Relaxed point defects in AsSbCa3 (Pnma)

Each is one defect in a periodic cell, named by the atoms that it adds and removes. Nearby atoms may have rearranged, and its site needn't be the most stable one. Unless it was free, the lattice is the bulk crystal's, which may come from another functional.

One interstitial H atom (As12Ca36HSb12, charge +1), loosely relaxed in r2SCAN:
61
Lattice="0 0 11.0641 11.9012 0 0 0 13.4659 0" pbc="T T T"
Sb 8.365 1.123 0.015
Sb 3.633 3.362 0.02
Sb 3.633 7.852 0.025
Sb 3.634 12.342 0.022
Ca 10.636 3.48 0.586
Ca 10.661 7.854 0.59
Ca 10.633 12.229 0.588
H 11.276 1.115 0.802
Ca 6.504 3.384 1.526
Ca 6.483 7.856 1.517
Ca 6.509 12.323 1.526
As 0.065 5.631 2.09
As 0.066 10.08 2.089
As 0.135 1.123 2.192
Ca 3.335 1.124 2.25
Ca 3.239 5.617 2.273
Ca 3.24 10.086 2.274
Ca 9.107 1.122 3.312
Ca 9.158 5.637 3.278
Ca 9.158 10.074 3.276
As 6.042 1.121 3.448
As 6.018 5.615 3.441
As 6.019 10.096 3.444
Ca 0.54 7.855 4.034
Ca 0.528 3.509 4.065
Ca 0.525 12.2 4.066
Ca 4.718 3.372 4.909
Ca 4.724 7.854 4.934
Ca 4.718 12.337 4.911
Sb 2.293 1.12 5.405
Sb 9.565 3.376 5.52
Sb 9.571 7.857 5.529
Sb 9.563 12.335 5.519
Sb 2.379 5.621 5.576
Sb 2.379 10.085 5.576
Ca 7.211 5.607 6.144
Ca 7.211 10.099 6.147
Ca 7.204 1.122 6.157
Ca 11.392 1.12 7.038
Ca 11.401 5.62 7.08
Ca 11.402 10.089 7.082
As 5.9 3.346 7.622
As 5.923 7.852 7.625
As 5.899 12.361 7.622
Ca 2.76 3.351 7.778
Ca 2.775 7.853 7.814
Ca 2.758 12.355 7.776
Ca 8.701 3.356 8.788
Ca 8.705 7.858 8.784
Ca 8.7 12.351 8.787
As 11.889 3.348 8.991
As 11.882 7.853 8.982
As 11.889 12.36 8.993
Ca 5.44 5.611 9.535
Ca 5.445 10.095 9.534
Ca 5.477 1.121 9.573
Ca 1.339 1.122 10.435
Ca 1.301 5.621 10.46
Ca 1.3 10.087 10.458
Sb 8.302 5.618 11.028
Sb 8.304 10.094 11.028
